Relaxed structures from a DFT study of N2 adsorbed on Al/Rh-terminated RhAl(110)

They can include metastable forms and reference structures, such as a clean host or a free molecule. Learned potentials proposed many of the starting structures, and made any amorphous part.

A slab (Al32N2Rh32), relaxed in rev-vdW-DF2 with the first 32 atoms held:
66
Lattice="10.3569 0 0 -3.4523 9.7646 0 0 0 22.5" pbc="T T F"
Rh 0.863 1.221 6
Al 3.452 1.221 6
Rh 6.042 1.221 6
Al 8.631 1.221 6
Al 0 3.662 6
Rh 2.589 3.662 6
Al 5.178 3.662 6
Rh 7.768 3.662 6
Rh -0.863 6.103 6
Al 1.726 6.103 6
Rh 4.315 6.103 6
Al 6.905 6.103 6
Al -1.726 8.544 6
Rh 0.863 8.544 6
Al 3.452 8.544 6
Rh 6.042 8.544 6
Al 0 0 8.114
Rh 2.589 0 8.114
Al 5.178 0 8.114
Rh 7.768 0 8.114
Rh -0.863 2.441 8.114
Al 1.726 2.441 8.114
Rh 4.315 2.441 8.114
Al 6.905 2.441 8.114
Al -1.726 4.882 8.114
Rh 0.863 4.882 8.114
Al 3.452 4.882 8.114
Rh 6.042 4.882 8.114
Rh -2.589 7.324 8.114
Al 0 7.324 8.114
Rh 2.589 7.324 8.114
Al 5.179 7.324 8.114
Rh 0.862 1.219 10.183
Rh 6.004 1.248 10.213
Al 8.629 1.219 10.243
Rh 2.627 3.635 10.213
Al 0.003 3.664 10.243
Rh 7.769 3.663 10.183
Rh -0.862 6.103 10.182
Al 1.725 6.1 10.243
Rh 4.316 6.104 10.183
Al 6.909 6.109 10.246
Al -1.73 8.539 10.247
Rh 0.862 8.543 10.183
Al 3.453 8.547 10.243
Rh 6.041 8.545 10.182
Al 3.446 1.212 10.267
Al 5.185 3.671 10.266
Rh 7.762 0.004 12.241
Rh -0.863 2.441 12.25
Rh 0.869 4.879 12.241
Rh 2.589 7.324 12.25
Rh 6.053 4.899 12.252
Rh -2.589 7.324 12.256
Rh -0.874 9.75 12.252
Al 1.686 2.437 12.395
Rh 4.317 2.443 12.438
Al 6.946 2.446 12.393
Al 3.443 4.923 12.393
Al 1.735 9.726 12.395
Al -1.712 4.894 12.451
Al -0.006 7.307 12.451
Al 5.184 7.341 12.451
Al 6.891 9.754 12.451
N 4.324 2.455 14.424
N 4.331 2.466 15.54

A slab (Al32N2Rh32), relaxed in rev-vdW-DF2 with the first 32 atoms held:
66
Lattice="10.3569 0 0 -3.4523 9.7646 0 0 0 22.5" pbc="T T F"
Rh 0.863 1.221 6
Al 3.452 1.221 6
Rh 6.042 1.221 6
Al 8.631 1.221 6
Al 0 3.662 6
Rh 2.589 3.662 6
Al 5.178 3.662 6
Rh 7.768 3.662 6
Rh -0.863 6.103 6
Al 1.726 6.103 6
Rh 4.315 6.103 6
Al 6.905 6.103 6
Al -1.726 8.544 6
Rh 0.863 8.544 6
Al 3.452 8.544 6
Rh 6.042 8.544 6
Al 0 0 8.114
Rh 2.589 0 8.114
Al 5.178 0 8.114
Rh 7.768 0 8.114
Rh -0.863 2.441 8.114
Al 1.726 2.441 8.114
Rh 4.315 2.441 8.114
Al 6.905 2.441 8.114
Al -1.726 4.882 8.114
Rh 0.863 4.882 8.114
Al 3.452 4.882 8.114
Rh 6.042 4.882 8.114
Rh -2.589 7.324 8.114
Al 0 7.324 8.114
Rh 2.589 7.324 8.114
Al 5.179 7.324 8.114
Rh 0.863 1.221 10.187
Al 3.452 1.22 10.248
Rh 6.041 1.22 10.187
Al 8.631 1.22 10.248
Al 0 3.662 10.248
Rh 2.589 3.662 10.187
Al 5.178 3.661 10.248
Rh 7.768 3.662 10.187
Rh -0.863 6.103 10.187
Al 1.726 6.103 10.248
Rh 4.316 6.103 10.187
Al 6.905 6.103 10.248
Al -1.726 8.544 10.248
Rh 0.863 8.544 10.187
Al 3.452 8.544 10.248
Rh 6.042 8.544 10.187
Rh 2.589 0 12.253
Rh 7.768 0 12.253
Rh -0.863 2.441 12.253
Rh 4.315 2.441 12.253
Rh 0.863 4.882 12.253
Rh 6.042 4.882 12.252
Rh -2.589 7.324 12.253
Rh 2.589 7.323 12.253
Al 0 0 12.44
Al 5.178 0 12.44
Al 1.726 2.441 12.44
Al 6.904 2.439 12.436
Al -1.724 4.883 12.436
Al 3.45 4.882 12.438
Al 0 7.324 12.44
Al 5.178 7.325 12.437
N 5.488 5.139 16.067
N 6.44 4.674 16.365
